Relaxed structures: CsBeBr3

In CsBeBr3, one Br atom in 24 (5-fold site) was replaced by Se or Te. All runs used one cell of 40 atoms, in which the atoms and the lattice relaxed.

CsBeBr3 (C2/m), relaxed in HSE06:
{"group": "C2/m", "cell": {"a": 12.224, "b": 9.566, "c": 6.085, "beta": 93.98}, "sites": [["Be", "4g", 0, 0.3472, 0], ["Br", "4i", 0.0959, 0.5, 0.8129], ["Br", "8j", 0.1057, 0.2226, 0.2172], ["Cs", "4i", 0.1715, 0, 0.7377]]}

CsBeBr3 (C2/m), relaxed in PBEsol:
{"group": "C2/m", "cell": {"a": 11.716, "b": 9.411, "c": 5.887, "beta": 92.68}, "sites": [["Be", "4g", 0, 0.346, 0], ["Br", "4i", 0.1015, 0.5, 0.8044], ["Br", "8j", 0.1079, 0.2194, 0.2229], ["Cs", "4i", 0.1713, 0, 0.7345]]}

Se substituting for Br (5-fold site) in CsBeBr3 (C2/m), 1 in 24, spin-polarized, relaxed in HSE06:
40
Lattice="-0.2854 9.5602 6.1081 -0.2876 -9.5629 6.1122 12.1816 0.0014 -0.224" pbc="T T T"
Br 4.845 -0.005 1.038
Cs 10.022 -0.012 1.418
Cs 7.986 4.745 4.268
Cs 7.987 -4.816 4.367
Cs 1.865 -0.001 4.477
Br 10.697 -7.448 4.59
Br 10.681 -2.125 4.607
Br 10.669 2.123 4.578
Br 10.636 7.421 4.573
Br 4.587 -6.913 4.699
Br 4.576 -2.634 4.703
Br 4.573 2.644 4.668
Br 4.666 6.868 4.664
Br 7.046 0.003 4.829
Br 0.929 4.783 4.949
Br 0.951 -4.78 4.956
Be 11.88 3.321 5.882
Be 11.871 6.244 5.875
Be 5.81 -8.111 5.99
Be 5.811 -1.452 5.996
Be 5.809 1.477 5.973
Be 5.814 8.081 6.019
Be -0.27 -6.252 6.114
Be -0.279 -3.321 6.123
Br 10.632 4.784 7.031
Br 10.676 -4.793 7.053
Br 4.596 0.022 7.158
Br 7.035 2.697 7.244
Br 7.022 -6.924 7.307
Br 7.035 -2.651 7.286
Br 0.958 -7.44 7.41
Br 0.943 -2.134 7.427
Br 0.916 2.134 7.413
Br 0.91 7.441 7.391
Cs 9.726 0.011 7.532
Se 6.905 6.991 7.543
Cs 3.643 -4.784 7.631
Cs 3.654 4.8 7.631
Cs 1.606 -0.017 10.563
Br 6.754 -0.001 10.946

Se substituting for Br (5-fold site) in CsBeBr3 (C2/m), 1 in 24, spin-polarized, relaxed in PBEsol:
40
Lattice="-0.1655 9.4164 5.8882 -0.1906 -9.4154 5.8858 11.6524 0.0157 -0.0222" pbc="T T T"
Br 4.606 -0.02 1.155
Br 1.179 -2.057 1.297
Br 1.259 2.067 1.312
Cs 9.587 0 1.575
Cs 7.729 -4.74 4.301
Cs 1.854 0.006 4.314
Cs 7.682 4.715 4.265
Br 4.48 -2.609 4.51
Br 4.429 2.644 4.539
Br 4.497 6.765 4.523
Br 4.429 -6.795 4.578
Br 10.268 -2.05 4.586
Br 10.243 2.094 4.559
Br 1.062 -4.707 4.732
Br 6.909 0.029 4.704
Br 1.035 4.717 4.738
Be 5.673 -1.43 5.845
Be 5.649 1.47 5.847
Be 5.654 -7.982 5.872
Be -0.156 -6.168 5.899
Be -0.171 -3.26 5.9
Be 11.447 3.285 5.867
Be 11.451 6.183 5.866
Be 5.684 7.936 5.879
Br 10.258 -4.705 7.035
Br 4.426 0.009 7.004
Br 10.197 4.742 7.02
Br 6.868 -2.634 7.149
Br 6.846 2.68 7.148
Br 6.848 -6.781 7.185
Br 1.046 -2.069 7.201
Br 0.999 2.08 7.198
Cs 3.613 -4.692 7.421
Cs 3.611 4.719 7.433
Se 6.734 6.872 7.425
Cs 9.412 0.028 7.451
Cs 1.706 -0.014 10.191
Br 10.038 -2.053 10.448
Br 10.127 2.058 10.469
Br 6.718 0 10.594

Se substituting for Br (5-fold site) in CsBeBr3 (C2/m), 1 in 24, spin-polarized, relaxed in r2SCAN:
40
Lattice="-0.1362 9.5776 5.9397 -0.152 -9.5706 5.928 11.8472 0.0099 0.0507" pbc="T T T"
Br 4.68 -0.007 1.18
Cs 9.759 0.023 1.678
Cs 1.938 -0.001 4.322
Cs 7.859 4.779 4.316
Cs 7.906 -4.827 4.351
Br 4.556 -6.905 4.648
Br 4.593 -2.642 4.606
Br 4.552 2.666 4.629
Br 4.623 6.903 4.612
Br 10.524 -7.46 4.683
Br 10.488 -2.108 4.697
Br 10.474 2.139 4.679
Br 10.44 7.457 4.69
Br 1.103 -4.777 4.776
Br 7.037 0.022 4.786
Br 1.073 4.8 4.779
Be 5.78 -8.104 5.944
Be -0.12 -6.262 5.94
Be -0.141 -3.312 5.945
Be 5.799 -1.459 5.935
Be 5.776 1.485 5.939
Be 11.687 3.333 5.988
Be 11.677 6.276 5.99
Be 5.803 8.093 5.971
Br 4.549 0.003 7.099
Br 1.105 -7.446 7.246
Br 10.476 -4.789 7.152
Br 7.007 -2.663 7.238
Br 1.056 2.131 7.243
Br 6.984 2.691 7.243
Br 10.434 4.804 7.151
Br 1.052 7.464 7.236
Br 6.983 -6.912 7.269
Br 1.075 -2.121 7.257
Se 6.911 7.001 7.476
Cs 3.696 -4.77 7.551
Cs 9.595 0.019 7.609
Cs 3.689 4.8 7.556
Cs 1.823 -0.004 10.246
Br 6.88 0.022 10.714

Te substituting for Br (5-fold site) in CsBeBr3 (C2/m), 1 in 24, spin-polarized, relaxed in HSE06:
40
Lattice="-0.2995 9.5655 6.1061 -0.2917 -9.6198 6.1943 12.2319 -0.0049 -0.2406" pbc="T T T"
Br 4.809 0.024 0.97
Cs 10.169 0.058 1.382
Te 7.306 -2.599 1.551
Cs 7.999 4.705 4.266
Cs 8.036 -4.955 4.508
Cs 1.867 -0.031 4.529
Br 10.79 -7.499 4.63
Br 10.696 2.094 4.588
Br 4.639 6.885 4.635
Br 10.654 7.401 4.551
Br 10.738 -2.186 4.658
Br 4.594 2.616 4.701
Br 4.616 -6.914 4.759
Br 4.545 -2.665 4.764
Br 7.042 -0.051 4.859
Br 0.977 -4.815 5.031
Br 0.904 4.766 4.956
Be 11.909 3.303 5.883
Be 11.895 6.232 5.856
Be 5.806 -8.147 6.044
Be 5.803 -1.492 6.04
Be 5.827 1.44 6.005
Be 5.783 8.127 5.955
Be -0.236 -6.293 6.182
Be -0.267 -3.358 6.191
Br 10.667 4.771 7.025
Br 10.753 -4.852 7.112
Br 4.605 0 7.203
Br 7.025 -2.695 7.333
Br 7.074 2.648 7.264
Br 7.027 -7.011 7.401
Br 0.894 2.121 7.433
Br 0.889 7.448 7.375
Br 0.987 -7.485 7.479
Br 0.95 -2.167 7.497
Cs 9.745 -0.045 7.542
Cs 3.623 4.765 7.643
Cs 3.659 -4.818 7.703
Cs 1.584 -0.05 10.606
Br 6.73 -0.027 10.981

Te substituting for Br (5-fold site) in CsBeBr3 (C2/m), 1 in 24, spin-polarized, relaxed in PBEsol:
40
Lattice="-0.1435 9.4759 5.8871 -0.1532 -9.488 5.9061 11.6687 0.0065 0.0374" pbc="T T T"
Br 4.523 0.018 1.128
Br 1.298 2.11 1.315
Cs 9.695 0.095 1.633
Te 7.025 -2.603 1.671
Cs 1.893 -0.017 4.312
Cs 7.684 4.708 4.331
Cs 7.811 -4.921 4.44
Br 4.554 -2.631 4.487
Br 4.503 6.842 4.542
Br 4.476 -6.792 4.632
Br 10.274 2.098 4.631
Br 4.466 2.633 4.584
Br 10.308 -2.112 4.651
Br 6.956 0.016 4.741
Br 1.033 4.752 4.733
Br 10.213 7.383 4.651
Br 1.127 -4.726 4.757
Be 5.655 -8.018 5.93
Be -0.075 -6.204 5.914
Be -0.136 -3.287 5.909
Be 5.727 -1.462 5.854
Be 5.683 1.444 5.888
Be 11.486 3.294 5.928
Be 11.465 6.207 5.932
Be 5.665 8.051 5.886
Br 4.449 -0.042 7.008
Br 10.334 -4.768 7.11
Br 10.247 4.743 7.095
Br 6.9 -2.677 7.17
Br 1.066 -2.085 7.217
Br 1.032 2.08 7.177
Br 6.871 2.63 7.21
Br 1.028 7.405 7.166
Br 6.851 -6.872 7.294
Cs 3.602 4.71 7.441
Cs 3.659 -4.694 7.472
Cs 9.448 -0.016 7.506
Cs 1.77 -0.005 10.19
Br 10.275 2.053 10.526
Br 6.752 0.034 10.645

Te substituting for Br (5-fold site) in CsBeBr3 (C2/m), 1 in 24, spin-polarized, relaxed in r2SCAN:
40
Lattice="-0.1325 9.6194 5.9457 -0.1357 -9.6322 5.9658 11.8825 0.0025 0.0714" pbc="T T T"
Br 4.627 0.017 1.133
Cs 9.893 0.106 1.695
Cs 1.966 -0.022 4.336
Cs 7.876 4.754 4.339
Cs 7.965 -4.98 4.484
Br 4.61 -2.668 4.643
Br 4.608 6.962 4.6
Br 4.582 -6.901 4.703
Br 10.525 -2.166 4.737
Br 10.513 2.135 4.719
Br 4.582 2.656 4.674
Br 10.449 7.465 4.729
Br 1.14 -4.798 4.811
Br 7.057 -0.002 4.829
Br 1.07 4.818 4.782
Be 5.781 8.184 5.927
Be 5.776 -8.14 5.987
Be -0.069 -6.296 5.965
Be -0.128 -3.338 5.967
Be 5.822 -1.488 5.972
Be 5.803 1.463 5.984
Be 11.733 3.336 6.019
Be 11.706 6.289 6.018
Br 4.564 -0.023 7.132
Br 10.546 -4.847 7.204
Br 1.073 2.128 7.24
Br 10.491 4.801 7.189
Br 1.055 7.498 7.226
Br 1.152 -7.478 7.276
Br 7.025 -2.697 7.28
Br 1.076 -2.138 7.283
Br 7.016 2.653 7.292
Br 6.987 -7.006 7.359
Cs 3.714 -4.788 7.613
Cs 9.631 -0.02 7.643
Cs 3.675 4.795 7.576
Te 7.041 7.001 7.586
Cs 1.845 -0.004 10.256
Br 6.878 0.047 10.733
Br 10.496 2.106 10.661
